Relaxed structures: amorphous Ge22Te52Se26

A learned potential made each cell by melting and quenching, and DFT then relaxed it at 0 K.

A cell of the glass, with its volume free (22 Ge, 26 Se and 52 Te atoms), relaxed in r2SCAN+rVV10:
100
Lattice="15.1366 0 0 0 15.1366 0 0 0 15.1366" pbc="T T T"
Te 2.699 11.876 0.004
Se 5.894 2.341 0.062
Ge 12.825 10.365 0.13
Ge 0.096 1.719 0.159
Te 9.833 3.783 0.454
Ge 6.947 13.274 1.108
Te 2.4 2.335 1.257
Se 6.899 10.925 1.34
Te 9.377 14.32 1.409
Ge 7.536 3.115 1.541
Te 13.185 1.226 1.624
Te 0.932 9.385 1.894
Ge 3.399 6.25 2.009
Se 4.205 8.524 2.011
Se 5.099 14.421 2.133
Ge 13.761 13.823 2.185
Ge 2.083 11.767 2.497
Te 13.423 9.781 2.573
Te 7.086 5.38 2.675
Te 0.893 6.309 2.787
Se 0.711 13.485 3.414
Te 7.885 1.264 3.5
Te 1.438 3.626 3.572
Te 4.623 4.6 3.614
Ge 7.729 10.761 3.551
Se 10.087 10.779 3.551
Ge 10.208 13.152 3.642
Te 10.491 2.649 3.875
Se 6.982 8.601 4.17
Se 12.471 13.533 4.208
Te 3.974 11.295 4.282
Te 12.868 4.399 4.51
Se 10.302 7.016 4.834
Te 6.793 12.764 4.969
Te 14.448 2.194 5.213
Te 6.522 2.435 5.688
Te 0.378 10.271 5.71
Se 9.14 13.727 5.672
Te 4.203 0.769 5.82
Te 14.513 7.732 5.892
Ge 8.343 7.795 5.991
Ge 11.15 5.392 6.353
Te 4.592 8.06 6.537
Te 9.566 3.306 6.707
Te 6.634 6.003 6.742
Te 3.339 12.65 6.781
Te 12.533 0.75 6.876
Te 2.756 2.645 7.166
Te 11.234 10.469 7.226
Te 15.083 14.653 7.191
Ge 12.797 8.416 7.731
Te 2.517 10.151 7.72
Te 8.882 9.385 7.981
Se 3.018 6.884 8.192
Se 11.791 6.357 8.435
Te 14.504 12.256 8.387
Te 12.439 2.819 8.765
Te 4.46 3.503 9.255
Te 8.644 4.435 9.3
Te 9.641 15.077 9.506
Te 7.236 1.311 9.564
Te 14.539 8.951 9.63
Te 3.424 14.163 9.626
Se 4.729 9.96 9.805
Te 14.951 2.603 9.925
Te 6.137 13.83 10.069
Ge 3.881 7.839 10.238
Te 0.955 5.699 10.73
Te 15.012 13.368 10.939
Se 7.556 7.585 10.97
Te 2.319 12.124 11.197
Ge 10.04 3.615 11.362
Te 5.559 6.068 11.385
Te 2.758 3.689 11.461
Se 10.926 8.348 11.492
Ge 13.011 9.521 11.624
Ge 10.258 1.186 11.735
Se 2.103 7.728 11.841
Se 12.08 4.708 11.929
Te 11.986 11.97 11.902
Ge 13.553 2.846 12.15
Se 8.076 11.012 12.404
Se 12.478 0.753 12.53
Ge 10.248 10.24 12.788
Ge 6.854 2.103 12.919
Ge 7.018 8.936 12.856
Se 4.729 9.459 13.244
Te 8.39 4.43 13.286
Se 8.714 0.489 13.357
Te 3.188 0.754 13.607
Te 14.498 9.101 13.705
Se 14.94 3.646 13.922
Te 0.681 14.749 13.9
Se 6.263 13.482 13.97
Se 3.799 5.843 14.813
Se 7.397 7.711 14.885
Te 12.958 12.977 14.94
Ge 5.013 7.868 14.996
Se 10.513 9.813 15.108
Ge 4.233 13.975 15.08

A cell of the glass, with its volume free (22 Ge, 26 Se and 52 Te atoms), relaxed in r2SCAN+rVV10:
100
Lattice="15.0848 0 0 0 15.0848 0 0 0 15.0848" pbc="T T T"
Te 2.156 12.194 0.002
Ge 11.845 8.407 0.098
Te 2.685 14.97 0.051
Ge 11.541 12.474 0.482
Te 4.015 9.161 0.848
Se 7.166 14.494 0.877
Te 1.021 5.196 1.024
Te 0.111 0.898 1.194
Se 12.473 10.412 1.272
Ge 6.358 12.341 1.505
Se 11.549 6.55 1.593
Te 0.927 9.339 1.733
Se 7.839 7.553 1.884
Ge 11.197 0.897 1.988
Se 13.028 2.324 2.411
Te 2.148 2.373 2.493
Te 11.103 13.534 2.818
Se 5.773 4.541 2.933
Te 4.149 12.7 2.878
Te 8.126 11.184 3.032
Ge 7.474 0.148 3.125
Te 9.176 2.1 3.084
Ge 9.947 7.462 3.072
Te 4.453 10.013 3.441
Ge 0.789 6.139 3.493
Te 14.307 8.164 3.558
Te 0.527 12.753 3.63
Se 5.298 0.932 3.784
Ge 7.123 6.288 3.754
Se 9.343 5.441 4.437
Te 3.175 6.646 4.39
Ge 1.163 2.773 4.846
Ge 5.333 3.066 4.829
Se 14.666 4.567 4.811
Te 10.328 9.282 4.843
Te 13.329 11.778 4.774
Te 7.779 13.213 4.827
Se 6.396 7.865 5.357
Te 1.922 10.37 5.528
Te 14.668 0.953 5.779
Te 1.495 14.075 5.874
Te 3.216 3.163 6.431
Se 7.181 3.21 6.353
Te 12.084 7.46 6.353
Te 2.612 7.938 6.739
Ge 9.81 6.233 6.798
Te 14.48 10.214 6.836
Te 10.582 0.472 7.081
Te 11.991 2.847 7.204
Ge 7.451 6.997 7.306
Te 5.221 14.374 7.404
Te 9.111 11.55 7.717
Te 14.032 5.66 7.877
Te 5.286 11.677 7.907
Te 12.001 11.588 7.976
Te 6.186 4.846 8.056
Te 9.95 4.224 8.441
Te 0.592 2.977 8.751
Te 2.728 11.199 8.861
Se 6.773 8.405 9.104
Te 7.082 0.252 9.223
Te 1.679 0.335 9.28
Te 14.359 14.035 9.374
Ge 8.686 9.766 9.538
Te 10.482 0.115 9.885
Se 10.457 8.228 9.97
Ge 12.123 9.922 10.009
Se 4.335 2.529 10.098
Se 14.303 8.962 10.1
Se 3.078 6.109 10.188
Te 13.541 6.536 10.441
Ge 2.352 3.854 10.481
Te 12.924 1.036 10.684
Se 7.473 3.45 11.254
Se 7.916 10.931 11.48
Te 3.444 11.226 11.568
Te 6.156 14.385 11.594
Te 11.572 3.872 11.934
Se 11.9 11.375 11.889
Ge 4.408 1.192 12.07
Te 2.004 0.178 12.321
Ge 3.067 6.072 12.599
Te 0.93 11.582 12.731
Ge 9.247 3.134 12.799
Ge 9.854 10.685 12.842
Te 1.586 3.978 12.973
Se 9.451 0.787 13.284
Ge 6.367 4.094 13.28
Se 2.1 8.136 13.279
Se 5.296 6.212 13.483
Se 13.542 7.71 13.701
Te 9.658 8.32 13.857
Se 5.005 2.329 14.108
Te 13.125 14.112 14.205
Se 9.427 12.374 14.447
Ge 11.387 0.99 14.628
Te 12.48 3.362 14.557
Se 8.318 4.349 14.64
Te 6.11 10.61 14.66
Ge 0.493 7.505 14.982

A cell of the glass, with its volume free (22 Ge, 26 Se and 52 Te atoms), relaxed in r2SCAN+rVV10:
100
Lattice="14.9688 0 0 0 14.9688 0 0 0 14.9688" pbc="T T T"
Te 7.118 9.59 0.053
Te 7.67 1.946 0.257
Te 0.151 8.653 0.36
Te 9.637 3.871 0.49
Te 14.491 11.301 0.544
Ge 11.556 7.652 0.563
Ge 3.161 12.415 0.804
Se 0.079 2.033 1.31
Te 5.516 3.212 1.44
Te 11.956 2.857 1.533
Se 11.29 9.966 1.513
Ge 9.037 9.44 1.838
Te 9.147 6.832 2.127
Te 5.458 13.183 2.053
Te 10.06 14.154 2.098
Te 5.091 6.863 2.296
Ge 6.121 10.588 2.254
Te 1.292 11.914 2.582
Se 2.485 4.725 2.938
Se 2.671 0.787 3.262
Ge 1.243 2.711 3.308
Te 13.091 6.03 3.304
Te 4.252 9.223 3.475
Se 8.046 10.593 3.651
Te 13.395 0.26 3.769
Te 7.981 14.382 3.945
Te 6.213 3.023 4.197
Ge 5.806 5.701 4.556
Ge 9.809 6.705 4.667
Se 1.161 8.082 4.697
Te 3.98 12.506 4.72
Te 11.235 4.538 4.888
Te 13.097 11.335 4.936
Ge 4.053 1.453 5.035
Ge 2.217 5.959 4.987
Te 10.539 12.647 5.019
Te 14.339 2.49 5.127
Ge 14.251 6.776 5.459
Te 14.764 13.514 5.469
Te 11.057 8.858 5.674
Te 7.626 6.786 6.073
Se 4.202 6.251 6.215
Te 5.465 14.562 6.183
Se 0.608 4.98 6.434
Te 10.681 1.129 6.92
Te 2.424 11.37 6.941
Te 3.114 2.692 7.034
Te 9.096 3.41 6.964
Te 6.077 2.597 7.319
Te 12.68 7.484 7.393
Te 6.908 11.472 7.372
Te 10.101 12.54 7.83
Te 4.641 9.957 7.943
Te 13.575 14.825 7.886
Se 1.607 8.117 8.793
Te 9.964 9.742 8.787
Se 13.953 10.729 8.797
Se 2.125 13.119 8.891
Ge 14.71 12.95 9.352
Te 11.437 1.272 9.615
Te 10.605 4.128 9.61
Te 5.976 4.748 9.806
Te 9.152 6.9 9.819
Ge 7.168 12.251 9.856
Se 4.38 1.125 10.049
Se 2.85 4.618 10.049
Ge 3.184 6.98 10.181
Te 5.757 7.513 10.157
Te 0.195 4.646 10.265
Ge 0.276 9.412 10.313
Se 7.813 14.538 10.402
Se 5.03 12.227 10.922
Te 2.068 0.518 10.959
Te 8.759 10.615 11.164
Ge 5.612 14.487 11.286
Te 11.645 12.162 11.511
Se 13.719 8.115 11.619
Se 1.689 10.734 11.679
Te 14.166 13.502 11.822
Te 11.804 4.769 12.191
Ge 0.165 6.276 12.232
Ge 9.804 6.453 12.296
Te 6.608 3.56 12.375
Se 2.523 7.054 12.591
Se 14.238 2.038 12.812
Te 10.291 1.289 12.862
Ge 3.005 0.662 13.42
Ge 10.809 13.726 13.419
Te 7.519 5.86 13.505
Se 10.272 8.434 13.518
Ge 1.933 9.315 13.537
Se 5.285 0.01 13.608
Se 2.918 3.058 13.814
Ge 12.428 1.472 14.316
Ge 0.62 3.265 14.324
Se 3.831 10.479 14.423
Se 14.797 5.53 14.499
Te 8.863 12.842 14.899
Se 12.71 14.112 14.864
Se 1.796 14.229 14.884

A cell of the glass, with its volume free (22 Ge, 26 Se and 52 Te atoms), relaxed in r2SCAN+rVV10:
100
Lattice="15.0371 0 0 0 15.0371 0 0 0 15.0371" pbc="T T T"
Ge 1.343 3.297 0.073
Te 11.556 4.109 0.207
Te 13.138 7.984 0.309
Se 9.544 12.82 0.433
Te 5.423 2.232 0.482
Ge 8.993 3.735 0.532
Te 5.306 12.639 0.63
Ge 11.216 9.971 0.909
Te 5.886 8.51 1.345
Ge 9.241 14.951 1.447
Te 3.506 4.066 1.605
Se 14.878 2.558 1.67
Te 0.84 14.75 1.867
Se 11.47 0.564 1.97
Te 1.971 12.139 2.128
Te 3.388 8.156 2.378
Te 6.694 11.043 2.411
Te 12.986 11.253 2.542
Ge 6.644 2.202 2.771
Se 8.281 3.97 2.795
Te 9.934 8.932 3.086
Se 7.679 0.098 3.253
Te 2.561 2.505 3.701
Te 11.194 5.104 3.788
Te 12.944 7.198 3.8
Se 0.038 5.664 3.859
Ge 11.065 10.958 4.236
Ge 11.466 14.615 4.157
Se 9.766 12.988 4.503
Te 13.964 13.494 4.545
Te 3.768 6.561 4.739
Te 0.596 9.561 4.731
Te 4.552 10.727 4.699
Te 5.121 2.716 4.842
Te 13.281 2.517 4.858
Ge 1.253 7.112 5.287
Te 6.504 8.182 5.568
Se 11.243 1.284 5.796
Te 7.559 5.489 5.786
Te 15.03 0.638 6.081
Te 3.636 14.327 6.062
Te 5.797 12.659 6.249
Te 10.192 5.679 6.335
Se 8.55 9.548 6.3
Te 11.915 10.307 6.589
Te 2.462 10.214 6.652
Se 13.027 12.591 6.889
Te 8.102 1.698 7.103
Te 1.049 6.996 7.964
Te 1.988 13.251 7.975
Te 13.588 5.606 8.244
Te 3.653 5.773 8.196
Te 13.874 2.909 8.302
Te 2.669 2.922 8.609
Te 9.986 3.014 8.729
Ge 8.243 9.627 8.682
Se 6.307 4.675 8.821
Te 6.444 0.589 9.066
Te 5.689 9.125 9.19
Te 9.153 11.954 9.345
Se 13.179 9.302 9.369
Ge 5.063 2.735 9.644
Se 9.376 7.812 9.772
Te 2.086 0.29 9.972
Se 14.115 13.222 9.981
Te 4.894 11.825 10.315
Te 1.661 10.115 10.567
Ge 11.433 8.495 10.756
Ge 14.189 10.93 10.973
Te 14.112 2.345 11.059
Se 10.885 14.624 11.112
Te 9.821 1.907 11.216
Ge 6.179 5.259 11.163
Ge 7.33 12.056 11.185
Te 4.435 14.649 11.339
Ge 13.222 14.96 11.389
Te 12.184 6.141 11.665
Se 4.832 3.461 11.947
Se 8.41 4.84 11.917
Te 5.529 7.673 11.887
Te 1.563 6.094 12.113
Se 7.407 14.118 12.41
Ge 0.875 8.599 12.505
Se 11.215 10.003 12.566
Se 7.759 10.563 13.006
Ge 13.56 9.588 13.151
Se 2.043 13.064 13.294
Se 2.19 1.69 13.566
Se 13.571 0.067 13.763
Se 0.166 5.078 14.034
Ge 11.376 6.474 14.122
Ge 7.829 5.393 14.165
Ge 7.487 12.578 14.266
Ge 0.857 14.865 14.276
Te 5.303 5.985 14.354
Te 8.465 1.41 14.497
Se 2.073 9.272 14.487
Se 13.86 11.576 14.46
Te 9.091 7.614 14.592
Ge 1.173 11.432 14.826

A cell of the glass, with its volume free (22 Ge, 26 Se and 52 Te atoms), relaxed in r2SCAN+rVV10:
100
Lattice="15.0245 0 0 0 15.0245 0 0 0 15.0245" pbc="T T T"
Se 6.594 7.285 0.037
Ge 11.276 7.572 0.001
Se 8.475 12.574 0.276
Te 0.437 12.709 0.284
Ge 14.254 1.984 0.545
Ge 6.929 5.077 0.822
Se 0.654 3.839 1.098
Te 9.54 9.124 1.203
Se 0.59 10.417 1.474
Se 7.45 0.838 1.794
Se 4.198 12.339 1.856
Te 12.279 6.102 1.992
Te 9.943 0.542 2.315
Te 3.699 8.208 2.301
Te 8.933 4.47 2.398
Se 5.158 4.884 2.422
Se 13.426 0.868 2.496
Te 14.934 6.736 2.539
Ge 2.757 10.575 2.532
Ge 14.977 14.033 2.549
Te 11.751 9.427 2.93
Te 11.647 12.271 2.926
Te 6.235 8.824 3.196
Te 1.858 0.312 3.738
Ge 3.408 13.272 3.909
Se 8.2 12.086 4.013
Ge 6.909 4.633 4.072
Se 13.87 12.625 4.129
Te 14.671 8.839 4.182
Te 2.787 5.175 4.729
Se 2.216 11.378 4.716
Te 12.228 3.286 4.922
Te 0.061 4.01 5.066
Te 9.73 7.126 5.093
Se 6.17 2.757 5.402
Se 5.06 13.934 5.431
Ge 6.367 11.932 5.551
Te 5.553 9.484 5.795
Te 9.214 0.797 5.931
Se 7.53 6.176 5.86
Ge 9.125 13.211 5.905
Ge 4.241 3.822 6.325
Te 11.273 5.246 6.628
Te 11.502 12.483 6.662
Te 1.963 7.942 6.785
Te 13.924 6.774 6.854
Te 12.571 9.203 6.92
Se 3.022 1.951 7.204
Ge 0.936 3.113 7.448
Se 7.531 12.518 7.569
Te 14.95 11.841 7.658
Se 5.001 5.289 8.069
Te 1.427 14.061 8.109
Te 7.541 0.718 8.208
Ge 1.802 10.094 8.391
Te 4.074 11.351 8.37
Te 14.196 1.539 8.565
Ge 2.93 6.302 8.657
Te 8.451 9.464 8.736
Se 1.172 4.748 9.218
Te 9.49 6.884 9.171
Te 10.782 13.113 9.238
Te 8.188 3.14 9.301
Te 12.76 3.869 9.514
Te 12.721 9.4 9.7
Se 4.9 14.908 9.915
Ge 10.388 10.63 10.023
Te 10.57 2.616 10.659
Te 1.123 9.138 10.7
Te 3.514 7.678 10.805
Se 4.781 10.969 10.92
Te 1.622 13.916 10.943
Te 11.317 6.974 11.177
Se 4.296 3.069 11.284
Se 6.279 6.282 11.331
Se 7.898 13.115 11.381
Ge 5.521 13.199 11.429
Te 14.427 12.455 11.545
Ge 6.053 1.44 11.601
Te 12.311 14.162 12.015
Te 0.891 2.211 12.254
Te 14.579 5.839 12.621
Te 10.206 10.309 12.629
Ge 5.248 4.661 12.713
Ge 7.63 7.807 12.848
Ge 8.015 11.578 13.185
Se 9.033 0.87 13.34
Te 9.985 5.848 13.502
Te 5.899 10.156 13.549
Te 5.096 14.543 13.749
Ge 1.278 4.285 13.812
Te 13.04 9.252 13.885
Se 6.877 3.522 14.038
Te 0.415 7.93 14.224
Te 12.239 2.985 14.284
Te 3.447 5.67 14.346
Te 1.203 0.601 14.446
Se 12.252 14 14.587
Ge 7.533 14.661 14.775
Ge 10.831 0.858 14.879

A cell of the glass, with its volume free (22 Ge, 26 Se and 52 Te atoms), relaxed in r2SCAN+rVV10:
100
Lattice="15.0312 0 0 0 15.0312 0 0 0 15.0312" pbc="T T T"
Ge 9.579 11.942 0.007
Te 1.883 5.499 0.133
Se 7.823 13.589 0.194
Ge 2.046 0.646 0.261
Te 4.81 8.567 0.344
Te 5.454 11.245 0.476
Te 13.88 13.179 0.56
Te 14.099 7.22 0.725
Te 1.86 8.212 0.847
Te 8.397 9.818 0.96
Te 4.212 4.262 1.144
Te 10.825 8.47 1.138
Se 4.271 0.389 1.168
Te 6.836 5.264 1.237
Te 14.397 10.476 1.207
Ge 12.701 3.441 1.606
Te 10.313 4.391 1.74
Te 13.151 0.887 1.973
Te 10.965 12.637 2.165
Te 0.785 1.282 2.44
Ge 12.107 10.308 2.425
Te 6.065 7.865 2.813
Te 2.74 11.849 2.835
Se 8.948 1.198 3.056
Se 14.24 4.584 3.082
Ge 4.012 14.105 3.131
Se 6.289 13.43 3.478
Ge 9.623 3.31 3.992
Te 2.1 6.664 4.188
Ge 7.325 0.281 4.516
Te 0.575 12.318 4.54
Te 2.824 4.095 4.654
Te 5.746 10.028 4.727
Se 11.61 6.815 4.764
Te 8.657 10.098 4.844
Se 3.222 0.348 4.965
Ge 12.846 4.771 4.977
Te 7.936 5.013 5.128
Te 11.87 10.528 5.072
Se 6.032 2.151 5.16
Se 11.452 2.911 5.499
Ge 2.1 13.648 6.141
Ge 9.829 6.406 6.322
Te 2.755 7.928 6.532
Te 14.149 0.835 6.628
Te 5.524 7.829 6.633
Te 13.512 8.896 6.623
Te 12.569 13.605 6.575
Se 7.983 14.463 6.648
Te 1.274 3.435 6.969
Te 14.376 5.34 7
Se 3.778 12.268 7.098
Te 8.886 8.707 7.183
Ge 6.677 1.293 7.331
Te 5.015 4.861 7.863
Se 0.994 14.721 7.937
Se 8.365 2.667 8.242
Te 14.713 10.913 8.225
Te 10.722 5.403 8.574
Se 4.75 0.952 8.657
Ge 4.548 13.612 8.919
Ge 11.871 13.722 9.101
Se 10.155 12.062 9.253
Se 6.523 12.392 9.264
Ge 7.028 4.234 9.417
Se 11.001 0.873 9.455
Te 3.014 9.746 9.765
Te 3.245 5.395 9.948
Se 14.722 7.176 9.865
Te 8.49 6.34 9.959
Ge 0.464 9.396 10.219
Te 14.453 2.979 10.329
Te 11.32 8.961 10.462
Se 3.092 13.62 10.777
Te 13.731 13.72 10.934
Ge 12.772 1.119 11.023
Te 1.579 1.444 11.126
Se 6.183 3.16 11.379
Ge 10.139 11.044 11.456
Se 8.169 14.613 11.497
Ge 6.809 12.639 11.615
Se 9.996 3.222 11.744
Te 5.077 6.309 11.77
Te 4.421 9.099 12.004
Te 0.786 6.278 12.057
Se 7.893 10.562 12.087
Te 11.628 7.063 12.402
Te 14.691 10.231 12.579
Ge 7.963 3.587 12.901
Te 4.471 12.555 12.863
Ge 11.704 2.13 13.052
Ge 14.015 7.804 13.218
Se 11.206 12.133 13.281
Te 2.695 2.458 13.462
Ge 8.586 0.229 13.748
Te 7.95 6.036 13.854
Te 13.301 3.947 14.132
Te 1.137 13.563 14.057
Se 10.828 0.53 14.563
Se 7.333 2.077 14.594
